Relaxed point defects in SrZrGe2O7 (P21/c)

Each is one defect in a periodic cell, named by the atoms that it adds and removes. Nearby atoms may have rearranged, and its site needn't be the most stable one. Unless it was free, the lattice is the bulk crystal's, which may come from another functional.

One O vacancy (Ge16O55Sr8Zr8, charge +2), loosely relaxed in r2SCAN:
87
Lattice="-4.1658 0 -9.7677 7.9928 -8.0478 0.0405 -7.9928 -8.0478 -0.0405" pbc="T T T"
Ge -1.873 -10.4 -9.496
Ge -4.982 -10.074 -9.395
Ge -4.899 -2.072 -9.378
Ge -1.758 -2.439 -9.315
O -3.502 -11.023 -9.081
O -3.434 -3.025 -9.013
O -9.609 -8.768 -8.881
O -1.666 -8.731 -8.911
O -6.417 -10.843 -8.778
O -6.31 -2.904 -8.752
O -6.969 -5.636 -8.454
O -3.164 -14.226 -8.417
O -4.756 -8.596 -8.439
O 3.243 -8.623 -8.398
O -3.192 -6.132 -8.439
O 0.937 -5.667 -8.436
O -1.106 -11.41 -8.264
O -1.024 -3.444 -8.091
Sr -7.248 -8.195 -7.881
Sr 0.756 -8.216 -7.862
Zr -3.027 -7.933 -7.463
Zr 0.527 -11.945 -7.397
Zr -11.037 -7.978 -7.408
Zr 0.792 -3.924 -7.245
Sr -3.089 -12.262 -6.823
Sr -2.935 -4.265 -6.733
O -9.237 -7.441 -6.506
O -1.298 -7.356 -6.493
O -6.979 -10.129 -6.274
O -5.515 -12.637 -6.228
O 1.037 -10.342 -6.213
O -3.164 -9.633 -6.192
O -3.197 -1.694 -6.194
O -4.01 -6.734 -6.009
O 4.084 -6.868 -5.869
O -0.683 -12.761 -5.843
O -6.811 -6.839 -5.678
O -0.582 -4.678 -5.726
O 1.17 -7.046 -5.605
Ge -8.535 -6.397 -5.298
Ge -0.482 -6.4 -5.273
Ge 2.644 -6.094 -5.26
Ge -5.266 -6.983 -4.857
Ge -6.814 -9.933 -4.561
Ge 1.184 -10.074 -4.485
Ge 4.323 -9.725 -4.464
Ge -3.546 -9.623 -4.495
O -5.296 -8.836 -4.355
O 2.649 -9.103 -4.168
O -3.59 -3.411 -4.063
O -3.542 -11.298 -3.976
O -0.261 -9.296 -3.864
O -8.163 -9.068 -3.914
O -0.983 -14.402 -3.568
O 1.376 -11.62 -3.635
O -0.937 -6.388 -3.582
O 2.838 -5.879 -3.54
O 1.425 -3.309 -3.54
O -5.082 -6.137 -3.373
O -2.944 -8.546 -3.274
O 5.121 -8.76 -3.244
Sr -1.16 -3.813 -2.979
Sr -1.134 -11.892 -2.943
Zr -4.933 -12.153 -2.511
Zr -4.958 -4.185 -2.538
Zr -1.08 -8.118 -2.384
Zr 6.867 -8.116 -2.311
Sr 3.105 -7.84 -1.944
O -3.159 -12.696 -1.642
Sr -4.863 -7.951 -1.62
O -3.171 -4.632 -1.594
O 2.827 -10.412 -1.386
O -1.006 -9.911 -1.354
O -5.098 -10.44 -1.274
O -7.4 -7.468 -1.348
O 0.591 -7.479 -1.318
O -0.942 -1.876 -1.338
O 2.098 -13.139 -0.976
O 2.19 -5.195 -1.018
O 5.442 -7.353 -0.867
O -2.477 -7.341 -0.863
O -0.763 -13.093 -0.683
O -0.707 -5.018 -0.744
Ge 0.722 -14.022 -0.362
Ge -2.436 -13.695 -0.402
Ge 0.762 -5.969 -0.399
Ge -2.364 -5.625 -0.401

One O vacancy (Ge16O55Sr8Zr8, charge +1, atomic moments summing to 0.7 μB), loosely relaxed in r2SCAN:
87
Lattice="-4.1658 0 -9.7677 7.9928 -8.0478 0.0405 -7.9928 -8.0478 -0.0405" pbc="T T T"
Ge -1.774 -10.414 -9.458
Ge -4.924 -10.061 -9.419
Ge -1.732 -2.416 -9.349
Ge -4.909 -2.122 -9.298
O -3.439 -11.003 -9.125
O -3.392 -3.025 -9.04
O -9.576 -8.757 -8.873
O -1.621 -8.742 -8.867
O -6.305 -10.873 -8.728
O -6.18 -3.097 -8.589
O -4.743 -8.569 -8.48
O -3.126 -6.146 -8.466
O -7.084 -5.705 -8.525
O -3.177 -14.239 -8.429
O 0.981 -5.686 -8.426
O 3.259 -8.668 -8.321
O -1.028 -11.451 -8.243
O -0.981 -3.432 -8.142
Sr -7.231 -8.21 -7.904
Sr 0.751 -8.236 -7.807
Zr -10.988 -7.965 -7.402
Zr -3.05 -7.914 -7.417
Zr 0.556 -12.08 -7.259
Zr 0.798 -3.929 -7.247
Sr -3.189 -12.179 -6.888
Sr -2.941 -4.26 -6.772
O -9.128 -7.373 -6.486
O -1.302 -7.394 -6.446
O -5.539 -12.656 -6.189
O 1.039 -10.384 -6.179
O -7.014 -10.157 -6.231
O -3.279 -9.623 -6.191
O -3.116 -1.671 -6.184
O -4.072 -6.652 -6.099
O 4.094 -6.884 -5.882
O -6.856 -5.771 -5.85
O -1.061 -12.555 -5.753
O -0.606 -4.7 -5.773
O 1.173 -7.044 -5.577
Ge -0.606 -14.211 -5.293
Ge -0.485 -6.399 -5.256
Ge 2.664 -6.113 -5.235
Ge -5.498 -6.809 -5.06
Ge -6.812 -10.067 -4.501
Ge 1.193 -10.068 -4.464
Ge -3.638 -9.676 -4.481
Ge 4.344 -9.709 -4.47
O -5.34 -9.062 -4.16
O 2.667 -9.097 -4.183
O -3.589 -3.391 -4.077
O -3.557 -11.363 -3.982
O -0.229 -9.243 -3.874
O -8.219 -9.299 -3.816
O -0.872 -14.437 -3.58
O 1.339 -11.577 -3.551
O -0.943 -6.362 -3.569
O -5.048 -6.058 -3.526
O 2.917 -5.937 -3.522
O 1.363 -3.506 -3.537
O -2.905 -8.613 -3.315
O 5.116 -8.724 -3.25
Sr -1.186 -11.866 -2.969
Sr -1.172 -3.791 -2.949
Zr -4.953 -4.211 -2.576
Zr -4.927 -12.185 -2.513
Zr -1.1 -8.121 -2.407
Zr -1.108 -0.107 -2.36
Sr 3.115 -7.872 -1.912
Sr -4.865 -7.916 -1.79
O -3.152 -12.693 -1.601
O -3.156 -4.624 -1.63
O 2.887 -10.434 -1.361
O -1.023 -9.918 -1.366
O -5.097 -10.432 -1.312
O -7.396 -7.52 -1.344
O 0.597 -7.509 -1.332
O -1.062 -1.877 -1.234
O 2.171 -13.257 -1.006
O 2.186 -5.221 -1.033
O 5.465 -7.362 -0.869
O -2.498 -7.349 -0.923
O -0.726 -13.114 -0.711
O -0.716 -5.053 -0.732
Ge 0.751 -14.059 -0.385
Ge -2.4 -13.711 -0.395
Ge 0.76 -6 -0.414
Ge -2.394 -5.638 -0.43

One Sr vacancy (Ge16O56Sr7Zr8, charge -2), loosely relaxed in r2SCAN:
87
Lattice="-4.1658 0 -9.7677 7.9928 -8.0478 0.0405 -7.9928 -8.0478 -0.0405" pbc="T T T"
Ge -1.786 -10.44 -9.362
Ge -4.907 -10.114 -9.406
Ge -1.695 -2.413 -9.361
Ge -4.865 -2.085 -9.385
O -3.439 -11.072 -9.216
O -3.372 -3.015 -9.089
O -9.559 -8.766 -8.886
O -1.655 -8.724 -8.863
O -6.351 -10.857 -8.756
O -6.219 -2.932 -8.719
O -3.196 -14.3 -8.475
O -4.733 -8.609 -8.477
O -3.227 -6.154 -8.451
O -7.028 -5.704 -8.457
O 3.271 -8.633 -8.425
O 0.982 -5.704 -8.439
O -0.869 -11.393 -8.255
O -0.972 -3.463 -8.168
Sr -7.225 -8.241 -7.869
Sr 0.762 -8.26 -7.824
Zr -3.042 -7.959 -7.378
Zr -11.014 -7.922 -7.437
Zr -7.154 -11.985 -7.278
Zr 0.728 -11.977 -7.233
Sr -2.999 -4.234 -6.819
O -9.232 -7.411 -6.509
O -1.243 -7.374 -6.519
O -5.603 -12.665 -6.172
O -7.048 -10.176 -6.236
O 0.94 -10.162 -6.201
O -3.23 -9.57 -6.152
O -5.483 -4.535 -6.223
O -3.144 -1.713 -6.209
O 3.932 -7.138 -5.861
O -3.887 -6.773 -5.941
O -0.631 -4.687 -5.767
O -0.433 -12.727 -5.651
O -6.792 -7.028 -5.607
O 1.16 -7.042 -5.528
Ge -8.474 -6.394 -5.312
Ge -0.497 -6.393 -5.274
Ge 2.679 -6.101 -5.261
Ge -5.333 -6.031 -5.298
Ge -6.829 -10.03 -4.511
Ge 1.157 -10.019 -4.477
Ge -3.684 -9.652 -4.489
Ge 4.329 -9.665 -4.5
O -5.372 -9.069 -4.155
O 2.649 -9.104 -4.13
O -3.552 -3.315 -3.979
O -3.557 -11.289 -3.85
O -8.276 -9.272 -3.891
O -0.268 -9.226 -3.846
O -0.99 -14.468 -3.588
O -0.984 -6.372 -3.586
O -5.104 -5.881 -3.569
O 1.315 -11.497 -3.511
O 2.939 -5.916 -3.539
O 1.32 -3.474 -3.523
O 5.078 -8.671 -3.265
O -2.942 -8.582 -3.309
Sr -1.21 -11.906 -3.05
Sr -1.193 -3.827 -2.991
Zr -4.945 -12.164 -2.534
Zr -4.956 -4.075 -2.514
Zr -1.161 -8.133 -2.39
Zr 6.862 -8.152 -2.348
Sr 3.082 -7.865 -1.898
Sr -4.916 -7.828 -1.923
O -3.184 -12.73 -1.608
O -3.177 -4.615 -1.591
O -1.072 -9.92 -1.354
O -7.419 -7.479 -1.405
O -5.093 -10.414 -1.332
O 2.878 -10.384 -1.293
O 0.565 -7.498 -1.346
O -0.97 -1.898 -1.338
O 2.168 -13.265 -1.04
O 2.159 -5.228 -1.035
O 5.45 -7.388 -0.867
O -2.551 -7.327 -0.91
O -0.751 -13.119 -0.764
O -0.744 -5.057 -0.749
Ge 0.738 -14.032 -0.396
Ge -2.41 -13.729 -0.406
Ge 0.731 -6.003 -0.403
Ge -2.421 -5.628 -0.383

One Zr vacancy (Ge16O56Sr8Zr7, charge -4), loosely relaxed in r2SCAN:
87
Lattice="-4.1658 0 -9.7677 7.9928 -8.0478 0.0405 -7.9928 -8.0478 -0.0405" pbc="T T T"
Ge -9.683 -10.237 -9.448
Ge -4.893 -10.114 -9.373
Ge -4.946 -1.956 -9.395
Ge -1.747 -10.459 -9.31
O -9.115 -8.607 -9.347
O -3.368 -2.747 -9.09
O -3.413 -11.049 -9.027
O -6.272 -10.973 -8.769
O -1.632 -8.767 -8.772
O 2.807 -8.456 -8.686
O -6.067 -3.143 -8.696
O 0.844 -5.652 -8.503
O -3.427 -14.148 -8.405
O -4.756 -8.623 -8.433
O -3.228 -6.22 -8.427
O -6.932 -5.754 -8.443
O -0.908 -11.5 -8.188
O -0.972 -3.279 -8.214
Sr -7.381 -8.185 -7.778
Sr 0.706 -8.151 -7.801
Zr -3.067 -7.997 -7.336
Zr 0.764 -3.916 -7.267
Zr 0.844 -12.028 -7.214
Sr -3.022 -4.127 -6.952
Sr -2.928 -12.634 -6.801
O -9.212 -7.27 -6.592
O -1.309 -7.419 -6.412
O -5.617 -12.602 -6.208
O -7.067 -10.167 -6.245
O 0.957 -10.193 -6.232
O -3.185 -9.76 -6.182
O -5.448 -4.578 -6.151
O -3.135 -1.905 -6.19
O -3.965 -6.933 -5.913
O -0.684 -4.706 -5.82
O -0.511 -12.691 -5.643
O 1.183 -6.981 -5.624
O -3.685 -14.546 -5.483
O -6.796 -6.999 -5.463
Ge -8.543 -6.421 -5.288
Ge -0.478 -6.384 -5.269
Ge -5.318 -6.072 -5.217
Ge 2.692 -6.035 -5.198
Ge -6.85 -10.005 -4.52
Ge 1.229 -10.04 -4.509
Ge -3.685 -9.763 -4.506
Ge 4.394 -9.687 -4.54
O -5.334 -9.105 -4.199
O 2.689 -9.083 -4.202
O -3.611 -11.454 -3.989
O -8.25 -9.199 -3.878
O -0.178 -9.223 -3.858
O -3.566 -3.292 -3.817
O -0.966 -6.387 -3.582
O 1.26 -3.464 -3.567
O -0.957 -14.426 -3.527
O 1.368 -11.507 -3.52
O -4.941 -5.898 -3.524
O 2.48 -5.899 -3.434
O -2.872 -8.775 -3.303
O 5.094 -8.683 -3.276
Sr -1.155 -11.936 -3.015
Sr -1.228 -3.798 -2.977
Zr 2.971 -4.145 -2.469
Zr -1.109 -8.158 -2.408
Zr -4.944 -4.112 -2.444
Zr 6.83 -8.133 -2.311
Sr 3.087 -7.873 -2.005
Sr -4.895 -7.862 -1.915
O -3.192 -12.607 -1.641
O -3.162 -4.592 -1.479
O -5.286 -10.494 -1.427
O -7.407 -7.557 -1.395
O -1.09 -1.943 -1.376
O -0.956 -9.941 -1.334
O 0.606 -7.556 -1.327
O 2.862 -10.386 -1.236
O 2.067 -13.291 -1.065
O -2.441 -7.289 -1.009
O 5.309 -7.284 -1.01
O 2.293 -5.327 -0.909
O -0.78 -13.183 -0.839
O -0.643 -5.075 -0.763
Ge -2.462 -13.673 -0.453
Ge 0.802 -6.062 -0.393
Ge -2.321 -5.635 -0.363
Ge 0.687 -14.146 -0.315

One Zr vacancy (Ge16O56Sr8Zr7, charge -3, atomic moments summing to 0.9 μB), loosely relaxed in r2SCAN:
87
Lattice="-4.1658 0 -9.7677 7.9928 -8.0478 0.0405 -7.9928 -8.0478 -0.0405" pbc="T T T"
Ge -9.684 -10.24 -9.464
Ge -4.907 -10.1 -9.37
Ge -4.933 -1.874 -9.361
Ge -1.759 -10.45 -9.326
O -9.124 -8.61 -9.339
O -3.377 -2.718 -9.097
O -3.427 -11.037 -9.019
O -6.29 -10.957 -8.77
O -1.651 -8.757 -8.793
O -6.091 -3.026 -8.658
O 2.857 -8.361 -8.639
O 0.824 -5.677 -8.483
O -4.771 -8.609 -8.43
O -3.19 -6.206 -8.446
O -6.943 -5.733 -8.438
O -3.241 -14.153 -8.331
O -0.924 -11.473 -8.182
O -0.986 -3.305 -8.243
Sr -7.385 -8.186 -7.779
Sr 0.681 -8.205 -7.813
Zr -3.072 -7.98 -7.349
Zr 0.734 -3.914 -7.294
Zr 0.845 -12.001 -7.226
Sr -3.034 -4.125 -6.957
Sr -2.921 -12.428 -6.786
O -9.258 -7.324 -6.536
O -1.311 -7.422 -6.411
O -5.556 -12.606 -6.288
O -7.078 -10.189 -6.244
O 0.934 -10.191 -6.208
O -3.179 -9.757 -6.195
O -5.467 -4.578 -6.155
O -3.144 -1.913 -6.183
O -3.993 -6.939 -5.922
O -0.672 -4.707 -5.828
O -0.55 -12.69 -5.665
O -3.659 -14.598 -5.612
O 1.183 -6.985 -5.642
O -6.83 -6.996 -5.485
Ge -8.556 -6.4 -5.282
Ge -0.486 -6.382 -5.274
Ge 2.684 -6.038 -5.302
Ge -5.343 -6.074 -5.224
Ge -6.841 -10.045 -4.52
Ge 1.222 -10.047 -4.49
Ge -3.67 -9.75 -4.514
Ge 4.381 -9.716 -4.532
O -5.333 -9.131 -4.209
O 2.686 -9.085 -4.203
O -3.564 -11.451 -4.014
O -8.222 -9.235 -3.84
O -0.188 -9.232 -3.846
O -3.58 -3.309 -3.797
O -0.939 -6.38 -3.579
O 1.29 -3.521 -3.591
O -0.976 -14.414 -3.523
O 1.361 -11.519 -3.51
O -5.004 -5.914 -3.521
O 2.715 -5.926 -3.54
O -2.879 -8.751 -3.311
O 5.097 -8.68 -3.298
Sr -1.13 -11.929 -2.96
Sr -1.228 -3.78 -2.935
Zr 3.016 -4.143 -2.488
Zr -1.113 -8.157 -2.408
Zr -4.959 -4.136 -2.434
Zr 6.825 -8.141 -2.321
Sr 3.083 -7.891 -1.996
Sr -4.9 -7.879 -1.918
O -3.171 -12.619 -1.618
O -3.175 -4.615 -1.481
O -5.263 -10.5 -1.441
O -7.421 -7.566 -1.355
O -0.962 -9.941 -1.331
O 0.598 -7.561 -1.332
O -1.115 -1.905 -1.333
O 2.849 -10.398 -1.249
O 2.054 -13.3 -1.012
O -2.451 -7.311 -0.993
O 5.307 -7.306 -1.003
O 2.254 -5.346 -1.015
O -0.774 -13.21 -0.726
O -0.663 -5.075 -0.739
Ge -2.471 -13.705 -0.428
Ge 0.787 -6.064 -0.408
Ge -2.339 -5.656 -0.361
Ge 0.694 -14.179 -0.263

One Ge vacancy (Ge15O56Sr8Zr8, charge -4), loosely relaxed in r2SCAN:
87
Lattice="-4.1658 0 -9.7677 7.9928 -8.0478 0.0405 -7.9928 -8.0478 -0.0405" pbc="T T T"
Ge -1.759 -10.492 -9.351
Ge -4.915 -10.101 -9.362
Ge -4.954 -2.049 -9.372
Ge -1.796 -2.452 -9.347
O -3.443 -11.046 -9.027
O -3.469 -3.032 -9.006
O -9.594 -8.81 -8.907
O -6.339 -10.907 -8.766
O -1.631 -8.782 -8.83
O -6.4 -2.804 -8.741
O -3.42 -14.201 -8.482
O 0.95 -5.667 -8.48
O -6.974 -5.647 -8.48
O -4.742 -8.59 -8.445
O 3.258 -8.602 -8.423
O -3.2 -6.172 -8.449
O -0.991 -11.577 -8.235
O -1.02 -3.485 -8.167
Sr 0.818 -8.231 -7.902
Sr -7.382 -8.04 -7.704
Zr -3.053 -7.959 -7.358
Zr -10.921 -7.883 -7.425
Zr 0.799 -3.95 -7.268
Zr 0.74 -11.99 -7.079
O -9.378 -6.913 -6.948
Sr -2.668 -12.644 -6.688
Sr -3.056 -4.234 -6.748
O -1.208 -7.499 -6.511
O -7.067 -10.209 -6.263
O 1.202 -10.082 -6.257
O -5.521 -12.649 -6.222
O -3.248 -9.676 -6.177
O -5.509 -4.672 -6.182
O -3.055 -1.632 -6.157
O -3.691 -6.71 -5.886
O 4.031 -6.925 -5.835
O -0.649 -4.751 -5.813
O -0.546 -12.108 -5.621
O -6.527 -7.394 -5.648
O 1.15 -7.022 -5.585
Ge -0.534 -6.445 -5.285
Ge -5.327 -6.225 -5.305
Ge 2.633 -6.093 -5.247
Ge -6.841 -9.968 -4.551
Ge 1.192 -9.998 -4.52
Ge -3.656 -9.762 -4.489
Ge 4.34 -9.664 -4.472
O -5.308 -9.197 -4.051
O 2.673 -9.059 -4.13
O -3.546 -11.466 -4.021
O -3.56 -3.342 -4.04
O -8.318 -9.322 -3.914
O -0.185 -9.139 -3.873
O -1.004 -6.39 -3.595
O -5.039 -5.94 -3.567
O 1.322 -3.467 -3.596
O 1.383 -11.445 -3.516
O 2.81 -5.934 -3.509
O -2.885 -8.756 -3.278
O -1.194 -14.35 -3.202
Sr -1.114 -12.032 -3.161
O 5.05 -8.743 -3.181
Sr -1.17 -3.717 -2.966
Zr -4.985 -12.162 -2.554
Zr -4.961 -4.143 -2.559
Zr -1.128 -8.15 -2.385
Zr 6.861 -8.016 -2.442
Sr -4.92 -7.886 -1.901
Sr 3.099 -7.901 -1.873
O -3.239 -12.676 -1.604
O -3.169 -4.568 -1.605
O -7.362 -7.52 -1.369
O -5.182 -10.456 -1.322
O 2.848 -10.424 -1.284
O -0.97 -9.908 -1.324
O 0.582 -7.492 -1.331
O -0.938 -1.898 -1.329
O 2.119 -13.243 -1.043
O -2.546 -7.278 -0.985
O 2.143 -5.197 -1.025
O 5.403 -7.393 -0.806
O -0.731 -5.044 -0.768
O -0.772 -13.04 -0.724
Ge -2.421 -13.711 -0.461
Ge 0.676 -14.043 -0.434
Ge 0.729 -5.993 -0.398
Ge -2.418 -5.59 -0.4

One Ge vacancy (Ge15O56Sr8Zr8, charge -3, atomic moments summing to 0.8 μB), loosely relaxed in r2SCAN:
87
Lattice="-4.1658 0 -9.7677 7.9928 -8.0478 0.0405 -7.9928 -8.0478 -0.0405" pbc="T T T"
Ge -1.752 -10.484 -9.381
Ge -4.917 -10.122 -9.379
Ge -4.963 -2.072 -9.372
Ge -1.792 -2.451 -9.314
O -3.435 -11.048 -9.039
O -3.472 -3.014 -8.962
O -1.636 -8.774 -8.859
O -6.339 -10.927 -8.773
O -9.601 -8.822 -8.792
O -6.424 -2.763 -8.731
O -3.214 -14.233 -8.472
O 0.958 -5.691 -8.458
O -7.003 -5.637 -8.489
O -4.753 -8.615 -8.45
O 3.259 -8.6 -8.415
O -3.194 -6.183 -8.442
O -0.995 -11.549 -8.241
O -1.025 -3.507 -8.153
Sr 0.761 -8.25 -7.894
Sr -7.272 -8.082 -7.789
Zr -3.08 -16.013 -7.402
Zr -3.062 -7.978 -7.366
Zr 0.796 -3.959 -7.265
Zr 0.708 -11.99 -7.069
O -9.38 -6.75 -7.031
Sr -2.764 -12.448 -6.714
Sr -3.06 -4.278 -6.731
O -1.24 -7.471 -6.49
O -7.06 -10.21 -6.276
O 1.185 -10.084 -6.25
O -5.494 -12.651 -6.231
O -3.216 -9.721 -6.191
O -5.519 -4.663 -6.198
O -3.038 -1.603 -6.134
O 4.025 -6.936 -5.867
O -3.824 -6.811 -5.914
O -0.63 -4.745 -5.786
O -6.722 -7.302 -5.687
O -0.595 -12.128 -5.636
O 1.161 -7.021 -5.577
Ge -0.521 -6.443 -5.267
Ge -5.427 -6.233 -5.335
Ge 2.639 -6.083 -5.237
Ge -6.835 -9.97 -4.562
Ge 1.192 -9.992 -4.515
Ge -3.658 -9.735 -4.502
Ge 4.345 -9.668 -4.442
O -5.315 -9.126 -4.135
O 2.68 -9.056 -4.133
O -3.552 -11.43 -3.994
O -3.542 -3.345 -4.047
O -8.323 -9.349 -3.914
O -0.181 -9.13 -3.871
O -0.996 -6.384 -3.579
O -5.089 -5.942 -3.606
O 1.371 -3.447 -3.59
O 1.384 -11.449 -3.529
O 2.858 -5.924 -3.509
O -2.891 -8.723 -3.295
O -1.111 -14.36 -3.167
Sr -1.107 -12.035 -3.164
O 5.059 -8.712 -3.185
Sr -1.14 -3.74 -2.965
Zr -4.957 -4.155 -2.586
Zr -4.958 -12.153 -2.525
Zr -1.127 -8.154 -2.382
Zr 6.883 -8.035 -2.425
Sr -4.905 -7.865 -1.95
Sr 3.101 -7.892 -1.863
O -3.208 -12.699 -1.589
O -3.162 -4.593 -1.636
O -5.164 -10.432 -1.284
O 2.853 -10.433 -1.311
O -0.975 -9.923 -1.337
O -7.337 -7.564 -1.322
O 0.577 -7.489 -1.327
O -0.915 -1.908 -1.323
O 2.156 -13.266 -1.054
O -2.546 -7.297 -0.957
O 2.133 -5.186 -1.023
O 5.427 -7.414 -0.792
O -0.734 -5.037 -0.742
O -0.736 -13.079 -0.64
Ge 0.729 -14.067 -0.436
Ge -2.402 -13.735 -0.436
Ge 0.727 -5.993 -0.389
Ge -2.425 -5.595 -0.406

One interstitial O atom (Ge16O57Sr8Zr8, charge -2), loosely relaxed in r2SCAN:
89
Lattice="-4.1658 0 -9.7677 7.9928 -8.0478 0.0405 -7.9928 -8.0478 -0.0405" pbc="T T T"
Ge -9.696 -10.359 -9.453
Ge -4.844 -10.139 -9.455
Ge -1.692 -10.421 -9.393
Ge -4.894 -2.039 -9.42
O -3.358 -11.101 -9.158
O -3.38 -2.946 -9.174
O -9.611 -8.68 -8.891
O -1.607 -8.713 -8.946
O -4.614 -8.59 -8.7
O -6.222 -2.917 -8.706
O -6.168 -10.956 -8.649
O -3.185 -14.178 -8.471
O 3.275 -8.595 -8.451
O -3.195 -6.132 -8.477
O -7.044 -5.704 -8.505
O 0.949 -5.685 -8.445
O -0.923 -11.441 -8.184
O -0.93 -3.356 -8.25
Sr 0.783 -8.218 -7.774
Sr -6.979 -8.148 -7.636
Zr -3.037 -15.947 -7.376
Zr -3.111 -7.851 -7.306
Zr 0.848 -12.025 -7.221
Zr 0.776 -3.947 -7.232
Sr -3 -4.079 -6.897
Sr -3.02 -12.235 -6.843
O -1.195 -7.686 -6.542
O -9.343 -7.238 -6.45
O -4.915 -7.675 -6.401
O -5.407 -4.691 -6.312
O -5.524 -12.599 -6.191
O -7.128 -10.203 -6.198
O 1.049 -10.214 -6.211
O -3.183 -9.774 -6.225
O -3.184 -1.606 -6.186
O 3.794 -6.976 -5.993
O -0.716 -4.667 -5.839
O -0.67 -12.613 -5.723
O -3.027 -6.237 -5.741
O 0.92 -6.885 -5.556
O -6.872 -6.808 -5.385
Ge -0.979 -6.385 -5.368
Ge -5.038 -6.21 -5.413
Ge 2.46 -6.091 -5.253
Ge -0.525 -14.315 -5.187
Ge -3.71 -9.718 -4.56
Ge -6.875 -10.055 -4.48
Ge 1.152 -10.045 -4.48
Ge 4.283 -9.623 -4.473
O -5.377 -9.175 -4.111
O 2.6 -9.056 -4.134
O -3.576 -11.41 -4.009
O -3.563 -3.269 -3.998
O -0.312 -9.333 -3.865
O -8.29 -9.235 -3.867
O -4.885 -5.95 -3.664
O 1.337 -11.556 -3.566
O -1.08 -6.397 -3.595
O 2.892 -5.918 -3.556
O -1.113 -14.361 -3.524
O 1.258 -3.51 -3.507
O -2.935 -8.677 -3.381
O 5.034 -8.598 -3.279
Sr -1.22 -11.835 -3.003
Sr -1.227 -3.861 -3.006
Zr -4.941 -4.167 -2.601
Zr 3.018 -4.134 -2.505
Zr -1.165 -8.141 -2.445
Zr 6.814 -8.11 -2.359
Sr -4.906 -7.833 -1.981
Sr 3.058 -7.874 -1.857
O -3.197 -12.653 -1.59
O -3.183 -4.609 -1.594
O -5.1 -10.38 -1.383
O -1.07 -9.972 -1.385
O -7.456 -7.52 -1.379
O 0.561 -7.489 -1.433
O -1.092 -1.874 -1.353
O 2.902 -10.463 -1.335
O 2.158 -13.359 -1.137
O 2.154 -5.245 -1.055
O -2.558 -7.345 -0.993
O 5.427 -7.336 -0.879
O -0.749 -5.073 -0.754
O -0.749 -13.105 -0.745
Ge 0.727 -14.057 -0.424
Ge -2.429 -13.685 -0.408
Ge 0.722 -6.034 -0.429
Ge -2.427 -5.666 -0.428

One interstitial O atom (Ge16O57Sr8Zr8, charge -1, atomic moments summing to 0.9 μB), loosely relaxed in r2SCAN:
89
Lattice="-4.1658 0 -9.7677 7.9928 -8.0478 0.0405 -7.9928 -8.0478 -0.0405" pbc="T T T"
Ge -4.863 -10.139 -9.471
Ge -1.735 -10.427 -9.402
Ge -1.725 -2.346 -9.38
Ge -4.902 -2.05 -9.394
O -3.394 -11.111 -9.158
O -3.4 -2.964 -9.097
O -9.595 -8.7 -8.9
O -1.64 -8.73 -8.896
O -6.234 -10.926 -8.72
O -4.635 -8.608 -8.674
O -6.284 -2.88 -8.726
O -3.208 -14.194 -8.473
O -3.183 -6.133 -8.458
O -7.067 -5.684 -8.506
O 3.259 -8.597 -8.427
O 0.961 -5.681 -8.445
O -0.972 -11.442 -8.191
O -0.964 -3.376 -8.194
Sr 0.744 -8.252 -7.867
Sr -7.085 -8.16 -7.738
Zr -11.017 -7.924 -7.446
Zr -7.199 -11.971 -7.301
Zr -3.082 -7.884 -7.345
Zr 0.786 -11.998 -7.235
Sr -3.016 -12.233 -6.854
Sr -3.01 -4.147 -6.835
O -4.93 -7.581 -6.482
O -1.189 -7.511 -6.532
O -9.28 -7.324 -6.526
O -5.52 -4.658 -6.269
O -5.505 -12.6 -6.215
O -7.082 -10.183 -6.225
O 0.979 -10.192 -6.222
O -3.162 -9.721 -6.197
O -3.192 -1.618 -6.2
O 4.046 -6.85 -5.922
O -0.639 -4.729 -5.825
O -0.701 -12.668 -5.741
O -3.38 -6.403 -5.74
O 1.162 -6.999 -5.597
O -6.945 -6.913 -5.38
Ge -5.263 -6.175 -5.358
Ge -0.541 -6.433 -5.316
Ge 2.636 -6.062 -5.258
Ge -0.598 -14.372 -5.215
Ge -6.856 -10.026 -4.502
Ge 1.16 -10.021 -4.496
Ge -3.693 -9.698 -4.529
Ge 4.31 -9.66 -4.477
O 2.633 -9.067 -4.165
O -5.364 -9.122 -4.139
O -3.577 -11.395 -4.005
O -3.558 -3.319 -4.031
O -8.296 -9.259 -3.876
O -0.267 -9.233 -3.883
O 1.321 -11.521 -3.565
O -0.979 -6.396 -3.616
O -5.033 -5.938 -3.62
O -1.159 -14.396 -3.548
O 2.893 -5.911 -3.537
O 1.294 -3.486 -3.538
O -2.927 -8.671 -3.336
O 5.049 -8.664 -3.25
Sr -1.219 -11.863 -3.016
Sr -1.2 -3.838 -2.995
Zr -4.959 -4.148 -2.587
Zr -4.975 -12.161 -2.529
Zr -1.15 -8.14 -2.418
Zr 6.828 -8.128 -2.35
Sr 3.057 -7.864 -1.889
Sr -4.909 -7.839 -1.95
O -3.198 -12.666 -1.597
O -3.181 -4.612 -1.622
O -5.12 -10.393 -1.351
O -1.034 -9.971 -1.412
O -7.443 -7.492 -1.397
O 0.562 -7.481 -1.392
O 2.884 -10.43 -1.332
O -1.032 -1.88 -1.337
O 2.165 -13.303 -1.085
O -2.55 -7.331 -0.974
O 2.141 -5.221 -1.049
O 5.428 -7.353 -0.868
O -0.755 -13.101 -0.759
O -0.752 -5.054 -0.734
Ge 0.727 -14.037 -0.427
Ge -2.428 -13.694 -0.413
Ge 0.72 -6.013 -0.409
Ge -2.433 -5.643 -0.425
